Relaxed structures from a DFT study of Sn on Al's site at the I1 stacking fault on (0001) in AlN (P63mc)

They can include metastable forms and reference structures, such as a clean host or a free molecule. Learned potentials proposed many of the starting structures, and made any amorphous part.

A guest at one site (Al131N132Sn, charge +1), relaxed in r2SCAN:
264
Lattice="9.3213 -5.3817 0 0 10.7633 0 -1.5536 0.8969 27.4203" pbc="T T T"
Al 4.661 -2.692 -0.002
Al 7.768 -2.691 -0.001
Al 0 0 -0.002
Al 3.108 0 -0.003
Al 6.215 0 -0.002
Al 1.554 2.691 -0.002
Al 4.662 2.691 -0.002
Al 7.768 2.691 -0.001
Al 0 5.381 -0.001
Al 3.108 5.382 -0.001
Al 6.215 5.381 -0.001
Al 1.554 8.072 -0.002
N 4.661 -2.691 1.891
N 7.768 -2.691 1.892
N 0 0 1.891
N 3.107 0 1.891
N 6.215 0 1.891
N 1.554 2.691 1.891
N 4.661 2.691 1.891
N 7.768 2.691 1.892
N 0 5.381 1.891
N 3.107 5.382 1.892
N 6.215 5.381 1.891
N 1.554 8.072 1.891
Al 7.768 -4.485 2.484
Al 3.107 -1.794 2.483
Al 6.215 -1.794 2.483
Al 1.554 0.897 2.483
Al 4.661 0.897 2.483
Al 7.768 0.897 2.484
Al 0.001 3.587 2.484
Al 3.107 3.587 2.483
Al 6.214 3.588 2.484
Al 1.554 6.279 2.484
Al 4.661 6.278 2.484
Al 0 8.969 2.483
N 7.768 -4.485 4.379
N 3.107 -1.794 4.379
N 6.215 -1.794 4.379
N 1.554 0.897 4.379
N 4.661 0.897 4.379
N 7.768 0.897 4.379
N 0.001 3.587 4.379
N 3.107 3.587 4.379
N 6.214 3.587 4.38
N 1.554 6.279 4.38
N 4.661 6.278 4.379
N 0 8.969 4.379
Al 4.661 -2.691 4.967
Al 7.768 -2.691 4.967
Al 0.001 0 4.968
Al 3.107 0 4.967
Al 6.214 0 4.967
Al 1.554 2.69 4.968
Al 4.661 2.69 4.967
Al 7.768 2.691 4.967
Al 0 5.381 4.967
Al 3.107 5.381 4.967
Al 6.215 5.382 4.967
Al 1.554 8.073 4.967
N 4.66 -2.691 6.865
N 7.769 -2.691 6.866
N 0.001 0 6.866
N 3.107 0 6.866
N 6.214 0 6.865
N 1.554 2.69 6.866
N 4.66 2.69 6.866
N 7.768 2.691 6.865
N 0 5.381 6.865
N 3.107 5.381 6.865
N 6.215 5.382 6.865
N 1.554 8.073 6.866
Al 6.215 -1.794 7.448
Al 7.768 0.897 7.448
Al 6.214 3.587 7.448
Al 1.554 6.279 7.448
Al 4.661 6.278 7.448
Al 7.768 -4.485 7.45
Al 3.107 -1.794 7.45
Al 1.554 0.897 7.451
Al 4.661 0.896 7.45
Al 0.001 3.587 7.45
Al 3.107 3.587 7.45
Al 0 8.97 7.45
N 6.216 -1.795 9.348
N 7.768 0.897 9.348
N 6.213 3.587 9.348
N 1.554 6.28 9.348
N 4.661 6.278 9.348
N 7.768 -4.486 9.352
N 3.108 -1.793 9.352
N 1.554 0.897 9.353
N 4.66 0.896 9.352
N 0.001 3.588 9.352
N 3.106 3.588 9.352
N 0 8.97 9.352
Al 4.663 -2.692 9.928
Al 7.768 -2.691 9.93
Al 0.001 0 9.933
Al 3.107 0 9.933
Al 6.216 -0.002 9.928
Al 1.554 2.69 9.933
Al 4.661 2.691 9.93
Al 7.766 2.69 9.928
Al 0.001 5.384 9.928
Al 3.107 5.384 9.928
Al 6.213 5.38 9.928
Al 1.554 8.072 9.93
N 4.665 -2.692 11.83
N 7.769 -2.691 11.834
N 0.001 0 11.841
N 3.106 0 11.841
N 6.218 -0.003 11.83
N 1.554 2.689 11.841
N 4.66 2.69 11.834
N 7.764 2.689 11.83
N 0.001 5.386 11.83
N 3.106 5.386 11.83
N 6.211 5.378 11.83
N 1.554 8.073 11.834
Al 6.216 -1.795 12.414
Al 1.554 0.897 12.416
Al 4.669 0.894 12.406
Al 7.768 0.897 12.411
Al -0.002 3.595 12.406
Al 3.109 3.595 12.406
Al 6.213 3.587 12.414
Al 1.554 6.28 12.414
Al 4.661 6.278 12.411
Al 7.76 6.276 12.406
Al -0.006 8.964 12.406
Al 3.113 8.964 12.406
N 6.214 -1.794 14.336
N 4.673 0.894 14.324
N 7.768 0.897 14.329
N -0.003 3.6 14.324
N 3.111 3.6 14.324
N 6.216 3.588 14.336
N 1.554 6.277 14.336
N 4.661 6.278 14.329
N 7.756 6.275 14.324
N -0.008 8.96 14.324
N 3.116 8.96 14.324
N 1.554 0.897 14.372
Al 4.662 -0.898 14.927
Al 7.761 -0.891 14.928
Al -0.032 1.812 14.88
Al 3.139 1.812 14.88
Al 6.224 1.796 14.928
Al 1.554 4.485 14.927
Al 4.668 4.491 14.928
Al 7.767 4.484 14.927
Al -0.002 7.166 14.928
Al 3.11 7.166 14.928
Al 6.205 7.178 14.928
Al 1.554 9.829 14.88
N 4.651 -0.891 16.839
N 7.75 -0.884 16.834
N 6.235 1.803 16.834
N -0.115 1.861 16.791
N 3.224 1.86 16.791
N 1.554 4.472 16.839
N 4.679 4.497 16.834
N 7.779 4.49 16.839
N -0.002 7.153 16.834
N 3.11 7.153 16.834
N 6.194 7.185 16.834
N 1.554 9.732 16.791
Al 6.209 -1.791 17.433
Sn 1.554 0.897 17.422
Al 4.72 0.894 17.44
Al 7.768 0.897 17.435
Al -0.027 3.64 17.44
Al 3.135 3.64 17.44
Al 6.22 3.591 17.433
Al 1.554 6.272 17.433
Al 4.661 6.278 17.435
Al 7.709 6.276 17.44
Al -0.031 8.919 17.44
Al 3.139 8.919 17.44
N 7.77 -4.482 19.333
N 6.211 -1.792 19.332
N 4.659 0.9 19.333
N 7.768 0.897 19.332
N -0.001 3.584 19.333
N 3.11 3.584 19.333
N 6.218 3.589 19.332
N 1.554 6.274 19.332
N 4.661 6.278 19.332
N 0.005 8.969 19.333
N 3.104 8.969 19.333
N 1.554 0.897 19.467
Al 6.208 -3.584 19.94
Al 4.661 -0.897 19.941
Al 7.762 -0.893 19.94
Al 6.221 1.797 19.94
Al 1.554 4.484 19.941
Al 4.668 4.488 19.94
Al 7.768 4.484 19.941
Al 0.001 7.168 19.94
Al 3.108 7.168 19.94
Al -0.036 1.815 19.988
Al 3.145 1.815 19.988
Al 1.554 9.823 19.988
N 6.215 -3.588 21.83
N 4.66 -0.896 21.832
N 7.768 -0.897 21.83
N 6.215 1.794 21.83
N 1.554 4.483 21.832
N 4.661 4.484 21.83
N 7.77 4.485 21.832
N 0.001 7.175 21.83
N 3.108 7.175 21.83
N -0.006 1.797 21.857
N 3.114 1.797 21.857
N 1.554 9.859 21.857
Al 6.215 -1.794 22.436
Al 1.554 0.897 22.45
Al 4.669 0.894 22.448
Al 7.768 0.897 22.435
Al -0.001 3.595 22.448
Al 3.109 3.595 22.448
Al 6.215 3.587 22.436
Al 1.554 6.279 22.436
Al 4.661 6.278 22.435
Al 7.761 6.276 22.448
Al -0.005 8.964 22.448
Al 3.114 8.964 22.448
N 3.11 -1.795 24.333
N 6.215 -1.794 24.326
N 1.554 0.897 24.334
N 4.663 0.895 24.333
N 7.768 0.897 24.326
N 0.001 3.59 24.333
N 3.108 3.59 24.333
N 6.214 3.587 24.326
N 1.554 6.279 24.326
N 4.661 6.278 24.326
N 7.766 6.277 24.333
N -0.002 8.968 24.333
Al 6.213 -3.587 24.931
Al 4.663 -0.898 24.933
Al 7.767 -0.896 24.931
Al -0.001 1.794 24.932
Al 3.109 1.794 24.932
Al 6.216 1.794 24.931
Al 1.554 4.487 24.933
Al 4.663 4.486 24.931
Al 7.766 4.483 24.933
Al 0 7.174 24.931
Al 3.108 7.174 24.931
Al 1.554 9.865 24.932
N 6.214 -3.587 26.821
N 1.554 -0.898 26.822
N 4.662 -0.897 26.823
N 7.767 -0.897 26.821
N 0 1.794 26.822
N 3.108 1.794 26.822
N 6.215 1.794 26.821
N 1.554 4.485 26.823
N 4.662 4.485 26.821
N 7.768 4.484 26.823
N 0.001 7.174 26.821
N 3.108 7.174 26.821

A guest at one site (Al131N132Sn, charge +1), relaxed in r2SCAN:
264
Lattice="9.3213 -5.3817 0 0 10.7633 0 -1.5536 0.8969 27.4203" pbc="T T T"
Al 3.144 -0.021 0.038
Al 1.554 2.733 0.038
Al 9.285 5.361 0.038
N 4.661 -2.691 1.881
N 7.77 -2.691 1.882
N 3.114 -0.003 1.907
N 6.214 0 1.881
N 1.554 2.698 1.907
N 4.659 2.69 1.882
N 7.768 2.691 1.881
N 0 5.382 1.881
N 3.107 5.382 1.881
N 6.214 5.382 1.881
N 1.554 8.075 1.882
N -0.006 10.76 1.907
Al 6.214 -1.793 2.487
Al 1.554 0.897 2.5
Al 4.668 0.9 2.498
Al 7.768 0.897 2.486
Al -0.006 3.593 2.498
Al 3.113 3.593 2.498
Al 6.215 3.588 2.487
Al 1.554 6.279 2.487
Al 4.661 6.279 2.486
Al 7.761 6.282 2.498
Al -0.001 8.962 2.498
Al 3.109 8.962 2.498
N 7.766 -4.483 4.384
N 6.214 -1.793 4.377
N 1.554 0.897 4.385
N 4.663 0.899 4.384
N 7.768 0.897 4.377
N -0.002 3.589 4.384
N 3.11 3.589 4.384
N 6.215 3.588 4.377
N 1.554 6.279 4.377
N 4.661 6.279 4.377
N 0 8.967 4.384
N 3.107 8.967 4.384
Al 4.662 -2.692 4.981
Al 7.766 -2.689 4.984
Al -0.001 0 4.983
Al 3.109 0 4.983
Al 6.216 0 4.981
Al 1.554 2.693 4.983
Al 4.663 2.692 4.984
Al 7.767 2.69 4.981
Al 0 5.384 4.981
Al 3.108 5.384 4.981
Al 6.213 5.381 4.981
Al 1.554 8.071 4.984
N 4.662 -2.691 6.872
N 7.767 -2.69 6.874
N 0 0 6.873
N 3.108 0 6.873
N 6.215 0 6.872
N 1.554 2.692 6.873
N 4.661 2.691 6.874
N 7.767 2.691 6.872
N 0 5.383 6.872
N 3.107 5.383 6.872
N 6.214 5.381 6.872
N 1.554 8.072 6.874
Al 7.767 -4.485 7.469
Al 3.108 -1.794 7.469
Al 6.214 -1.794 7.47
Al 1.554 0.897 7.469
Al 4.661 0.897 7.469
Al 7.768 0.897 7.47
Al 0 3.589 7.469
Al 3.107 3.589 7.469
Al 6.215 3.588 7.47
Al 1.554 6.279 7.47
Al 4.661 6.279 7.47
Al 0 8.969 7.469
N 7.768 -4.484 9.362
N 3.107 -1.794 9.363
N 6.214 -1.794 9.363
N 1.554 0.897 9.362
N 4.661 0.897 9.363
N 7.768 0.897 9.363
N 0 3.588 9.362
N 3.107 3.588 9.362
N 6.215 3.588 9.363
N 1.554 6.279 9.363
N 4.661 6.279 9.363
N 0 8.97 9.362
Al 4.661 -2.69 9.955
Al 7.768 -2.691 9.955
Al 0 0 9.955
Al 3.107 0 9.955
Al 6.214 0 9.955
Al 1.554 2.691 9.955
Al 4.661 2.691 9.955
Al 7.768 2.691 9.955
Al 0 5.382 9.955
Al 3.107 5.382 9.955
Al 6.215 5.382 9.956
Al 1.554 8.073 9.955
N 4.661 -2.69 11.851
N 7.768 -2.691 11.852
N 0 0 11.851
N 3.107 0.001 11.851
N 6.214 0 11.851
N 1.553 2.691 11.851
N 4.661 2.691 11.851
N 7.768 2.691 11.851
N 0 5.381 11.852
N 3.107 5.382 11.851
N 6.215 5.382 11.852
N 1.553 8.073 11.851
Al 7.768 -4.484 12.441
Al 3.107 -1.793 12.439
Al 6.214 -1.794 12.44
Al 1.553 0.897 12.441
Al 4.66 0.897 12.439
Al 7.768 0.897 12.44
Al 0 3.588 12.441
Al 3.107 3.588 12.44
Al 6.215 3.588 12.439
Al 1.554 6.278 12.439
Al 4.661 6.279 12.44
Al 0 8.97 12.44
N 7.768 -4.484 14.353
N 3.106 -1.793 14.351
N 6.215 -1.794 14.352
N 1.553 0.898 14.353
N 4.66 0.898 14.351
N 7.768 0.896 14.351
N 0 3.587 14.353
N 3.106 3.588 14.352
N 6.215 3.588 14.351
N 1.554 6.278 14.351
N 4.661 6.279 14.351
N 0 8.97 14.352
Al 6.215 -3.588 14.949
Al 1.554 -0.896 14.949
Al 4.66 -0.897 14.946
Al 7.768 -0.897 14.949
Al 3.106 1.794 14.949
Al 6.214 1.794 14.946
Al 1.553 4.485 14.949
Al 4.661 4.485 14.946
Al 7.768 4.486 14.949
Al 0 7.176 14.946
Al 3.107 7.176 14.946
Al 0 1.794 14.952
N 4.661 -0.897 16.845
N 6.214 1.794 16.846
N 4.66 4.485 16.845
N 0 7.176 16.845
N 3.107 7.176 16.846
N 6.215 -3.589 16.851
N 1.554 -0.895 16.851
N 7.769 -0.897 16.851
N 0 1.794 16.856
N 3.106 1.793 16.851
N 1.552 4.485 16.851
N 7.767 4.486 16.851
Al 7.768 -4.485 17.434
Al 3.109 -1.794 17.426
Al 6.213 -1.793 17.426
Al 1.553 0.897 17.434
Al 4.662 0.896 17.426
Al 7.768 0.899 17.426
Al 0 3.588 17.434
Al 3.108 3.589 17.426
Al 6.212 3.587 17.426
Al 1.553 6.281 17.426
Al 4.659 6.278 17.426
Al 0 8.968 17.426
N 7.768 -4.484 19.345
N 3.11 -1.795 19.328
N 6.212 -1.792 19.328
N 1.553 0.897 19.345
N 4.663 0.895 19.328
N 7.768 0.9 19.328
N 0 3.588 19.345
N 3.109 3.589 19.328
N 6.211 3.587 19.328
N 1.553 6.282 19.328
N 4.658 6.277 19.328
N 0 8.967 19.328
Al 4.66 -0.896 19.911
Al 7.76 -0.891 19.903
Al 0 1.794 19.917
Al 3.116 1.798 19.903
Al 6.214 1.794 19.909
Al 1.561 4.491 19.903
Al 4.661 4.485 19.911
Al 7.766 4.475 19.903
Al 0 7.175 19.911
Al 3.107 7.176 19.909
Al 6.205 7.179 19.903
Al 1.555 9.857 19.903
N 4.661 -0.897 21.818
N 7.757 -0.887 21.807
N 3.121 1.799 21.807
N 6.214 1.794 21.812
N 1.564 4.494 21.807
N 4.66 4.485 21.818
N 7.765 4.471 21.807
N 0 7.176 21.818
N 3.107 7.176 21.812
N 6.201 7.18 21.807
N 1.556 9.852 21.807
N 0 1.794 21.853
Al 1.585 0.879 22.343
Al 0 3.625 22.343
Al 7.736 6.26 22.343
Al 6.212 -1.793 22.398
Al 4.67 0.895 22.398
Al 7.765 0.906 22.398
Al 3.109 3.589 22.398
Al 6.208 3.581 22.398
Al 1.556 6.288 22.398
Al 4.652 6.277 22.398
Al 0 8.967 22.398
Al 3.114 8.963 22.398
N 6.224 -1.8 24.309
N 1.669 0.83 24.258
N 4.681 0.888 24.304
N 7.766 0.92 24.304
N 3.097 3.582 24.309
N 6.196 3.575 24.304
N 0 3.722 24.258
N 7.652 6.212 24.258
N 1.556 6.301 24.304
N 4.64 6.269 24.304
N 0 8.981 24.309
N 3.126 8.957 24.304
Al 4.666 -0.9 24.904
Al 7.737 -0.847 24.91
Sn 0 1.794 24.89
Al 3.166 1.796 24.91
Al 6.214 1.794 24.905
Al 7.74 4.433 24.91
Al 1.585 4.535 24.91
Al 4.655 4.482 24.904
Al 0 7.182 24.904
Al 3.107 7.176 24.905
Al 6.156 7.178 24.91
Al 1.581 9.815 24.91
N 1.556 -0.893 26.803
N 4.664 -0.899 26.802
N 7.772 -0.897 26.803
N 3.105 1.791 26.803
N 6.214 1.794 26.803
N 1.55 4.485 26.803
N 4.657 4.483 26.802
N 7.766 4.489 26.803
N 0 7.18 26.802
N 3.107 7.176 26.803
N 6.217 7.172 26.803
N 0 1.794 26.936
Al 3.114 -1.797 27.41
Al 6.215 -1.794 27.412
Al 4.667 0.894 27.41
Al 3.107 3.588 27.412
Al 6.208 3.584 27.41
Al -1.553 6.286 27.41
Al 1.554 6.286 27.41
Al 4.654 6.275 27.41
Al 0 8.97 27.412

A guest at one site (Al131N132Sn, charge +1), relaxed in r2SCAN:
264
Lattice="9.3213 -5.3817 0 0 10.7633 0 -1.5536 0.8969 27.4203" pbc="T T T"
N 4.658 -2.689 1.873
N 7.767 -2.694 1.873
N 3.106 0.004 1.873
N 6.215 0 1.874
N 1.556 2.687 1.873
N 4.665 2.693 1.873
N 7.773 2.691 1.873
N 0.001 5.378 1.873
N 3.108 5.382 1.874
N 6.217 5.385 1.873
N 1.55 8.073 1.873
N 0.001 0 2.006
Al 7.732 -4.463 2.528
Al 3.108 -1.794 2.482
Al 6.209 -1.79 2.481
Al 1.591 0.918 2.528
Al 4.668 0.901 2.481
Al 7.768 0.89 2.481
Al 0.001 3.588 2.482
Al 3.114 3.592 2.481
Al 6.215 3.588 2.482
Al 1.554 6.271 2.481
Al 4.655 6.282 2.481
Al 0.001 8.927 2.528
N 7.762 -4.481 4.398
N 3.106 -1.793 4.373
N 6.215 -1.794 4.372
N 1.56 0.901 4.398
N 4.661 0.897 4.372
N 7.768 0.897 4.372
N 0.001 3.586 4.373
N 3.108 3.588 4.372
N 6.216 3.589 4.373
N 1.554 6.279 4.372
N 4.661 6.279 4.372
N 0.001 8.962 4.398
Al 4.662 -2.691 4.977
Al 7.767 -2.683 4.989
Al 0.001 0 4.991
Al 3.115 -0.003 4.989
Al 6.215 0 4.977
Al 1.556 2.699 4.989
Al 4.661 2.691 4.977
Al 7.762 2.686 4.989
Al 0.001 5.382 4.977
Al 3.108 5.382 4.977
Al 6.207 5.379 4.989
Al 1.56 8.068 4.989
N 4.662 -2.691 6.868
N 7.768 -2.688 6.875
N 0.001 0 6.876
N 3.11 -0.001 6.875
N 6.215 0 6.867
N 1.554 2.694 6.875
N 4.661 2.691 6.868
N 7.766 2.69 6.875
N 0.001 5.382 6.868
N 3.108 5.382 6.867
N 6.213 5.38 6.875
N 1.556 8.071 6.875
Al 7.767 -4.484 7.473
Al 3.11 -1.795 7.475
Al 6.213 -1.793 7.472
Al 1.555 0.898 7.473
Al 4.663 0.898 7.472
Al 7.768 0.895 7.472
Al 0.001 3.59 7.475
Al 3.109 3.589 7.472
Al 6.213 3.587 7.475
Al 1.554 6.277 7.472
Al 4.66 6.279 7.472
Al 0.001 8.968 7.473
N 7.768 -4.484 9.364
N 3.108 -1.794 9.365
N 6.214 -1.793 9.363
N 1.555 0.897 9.364
N 4.662 0.898 9.363
N 7.768 0.896 9.363
N 0.001 3.588 9.365
N 3.109 3.588 9.363
N 6.214 3.588 9.365
N 1.554 6.278 9.363
N 4.66 6.279 9.363
N 0.001 8.969 9.364
Al 4.661 -2.691 9.961
Al 7.768 -2.69 9.96
Al 0 0 9.96
Al 3.108 0 9.96
Al 6.215 0 9.961
Al 1.555 2.691 9.96
Al 4.661 2.691 9.961
Al 7.768 2.69 9.96
Al 0.001 5.382 9.961
Al 3.108 5.382 9.961
Al 6.214 5.382 9.96
Al 1.554 8.072 9.96
N 4.661 -2.691 11.855
N 7.768 -2.691 11.854
N 0 0 11.853
N 3.108 0 11.854
N 6.215 0 11.854
N 1.554 2.691 11.854
N 4.661 2.691 11.854
N 7.768 2.691 11.854
N 0.001 5.382 11.854
N 3.108 5.382 11.854
N 6.215 5.382 11.854
N 1.554 8.072 11.854
Al 7.768 -4.485 12.446
Al 3.107 -1.794 12.447
Al 6.215 -1.794 12.447
Al 1.554 0.897 12.446
Al 4.661 0.897 12.447
Al 7.768 0.897 12.447
Al 0 3.588 12.447
Al 3.108 3.588 12.447
Al 6.215 3.588 12.447
Al 1.554 6.279 12.447
Al 4.661 6.279 12.447
Al 0 8.97 12.446
N 7.768 -4.485 14.355
N 3.107 -1.794 14.356
N 6.215 -1.794 14.356
N 1.554 0.897 14.355
N 4.661 0.897 14.356
N 7.768 0.897 14.356
N 0 3.587 14.356
N 3.108 3.588 14.356
N 6.215 3.588 14.356
N 1.554 6.279 14.356
N 4.662 6.279 14.356
N 0 8.97 14.355
Al 6.215 -3.588 14.957
Al 1.554 -0.897 14.956
Al 4.661 -0.897 14.956
Al 7.768 -0.897 14.956
Al 0 1.794 14.956
Al 3.107 1.794 14.955
Al 6.215 1.794 14.956
Al 1.554 4.485 14.956
Al 4.662 4.485 14.956
Al 7.768 4.485 14.956
Al 0 7.176 14.955
Al 3.108 7.175 14.956
N 6.215 -3.588 16.855
N 1.553 -0.897 16.855
N 4.662 -0.897 16.854
N 7.768 -0.898 16.855
N 0 1.793 16.855
N 3.107 1.793 16.853
N 6.215 1.795 16.854
N 1.553 4.484 16.854
N 4.662 4.485 16.855
N 7.768 4.486 16.855
N 0 7.176 16.853
N 3.108 7.175 16.854
Al 7.768 -4.485 17.441
Al 3.108 -1.794 17.435
Al 6.215 -1.795 17.439
Al 1.553 0.897 17.439
Al 4.661 0.897 17.436
Al 7.768 0.897 17.435
Al 0.001 3.587 17.439
Al 3.107 3.588 17.435
Al 6.215 3.588 17.439
Al 1.554 6.279 17.436
Al 4.662 6.279 17.439
Al 0 8.97 17.439
N 7.768 -4.485 19.345
N 3.107 -1.794 19.335
N 6.214 -1.795 19.341
N 1.553 0.898 19.341
N 4.661 0.897 19.336
N 7.768 0.897 19.335
N 0.001 3.586 19.341
N 3.108 3.588 19.335
N 6.216 3.588 19.341
N 1.554 6.279 19.336
N 4.662 6.28 19.341
N -0.001 8.97 19.341
Al 6.215 -3.588 19.924
Al 1.555 -0.898 19.916
Al 4.659 -0.896 19.917
Al 7.768 -0.895 19.916
Al 0.001 1.794 19.924
Al 3.109 1.795 19.917
Al 6.215 1.792 19.917
Al 1.556 4.485 19.917
Al 4.66 4.484 19.916
Al 7.768 4.485 19.924
Al 0 7.174 19.917
Al 3.106 7.177 19.917
N 6.215 -3.588 21.836
N 1.556 -0.898 21.818
N 4.658 -0.896 21.819
N 7.768 -0.894 21.818
N 0 1.794 21.836
N 3.11 1.796 21.819
N 6.215 1.791 21.819
N 1.557 4.486 21.819
N 4.659 4.483 21.818
N 7.768 4.485 21.836
N 0 7.173 21.819
N 3.105 7.178 21.819
Al 7.768 -4.485 22.407
Al 3.108 -1.794 22.402
Al 6.213 -1.784 22.394
Al 1.563 0.893 22.394
Al 4.661 0.897 22.399
Al 7.768 0.898 22.402
Al 0.002 3.598 22.394
Al 3.107 3.587 22.402
Al 6.207 3.582 22.394
Al 1.554 6.279 22.399
Al 4.652 6.275 22.394
Al 0.008 8.963 22.394
N 7.768 -4.485 24.344
N 3.108 -1.794 24.309
N 6.212 -1.78 24.298
N 1.568 0.893 24.298
N 4.661 0.897 24.303
N 7.768 0.897 24.309
N 0.003 3.602 24.298
N 3.108 3.588 24.309
N 6.204 3.578 24.298
N 1.554 6.279 24.303
N 4.648 6.274 24.298
N 0.011 8.96 24.298
Al 6.183 -3.569 24.834
Al 0.033 1.812 24.834
Al 7.768 4.448 24.834
Al 1.556 -0.898 24.888
Al 4.655 -0.89 24.888
Al 7.768 -0.895 24.889
Al 3.117 1.796 24.888
Al 6.212 1.785 24.888
Al 1.561 4.492 24.888
Al 4.659 4.484 24.888
Al 0.003 7.167 24.888
Al 3.099 7.178 24.888
N 6.099 -3.521 26.749
N 0.117 1.861 26.749
N 7.768 4.351 26.749
N 1.544 -0.891 26.8
N 4.643 -0.884 26.795
N 7.768 -0.908 26.8
N 3.128 1.803 26.795
N 6.213 1.772 26.795
N 1.573 4.498 26.795
N 4.671 4.491 26.8
N 0.003 7.153 26.795
N 3.087 7.185 26.795
Sn 7.768 -4.484 27.38
Al 3.102 -1.791 27.394
Al 6.187 -1.742 27.4
Al 1.613 0.895 27.4
Al 4.661 0.897 27.396
Al 6.184 3.538 27.4
Al 0.028 3.64 27.4
Al 3.113 3.591 27.394
Al -1.553 6.272 27.394
Al 1.554 6.279 27.396
Al 4.603 6.277 27.4
Al 0.032 8.92 27.4
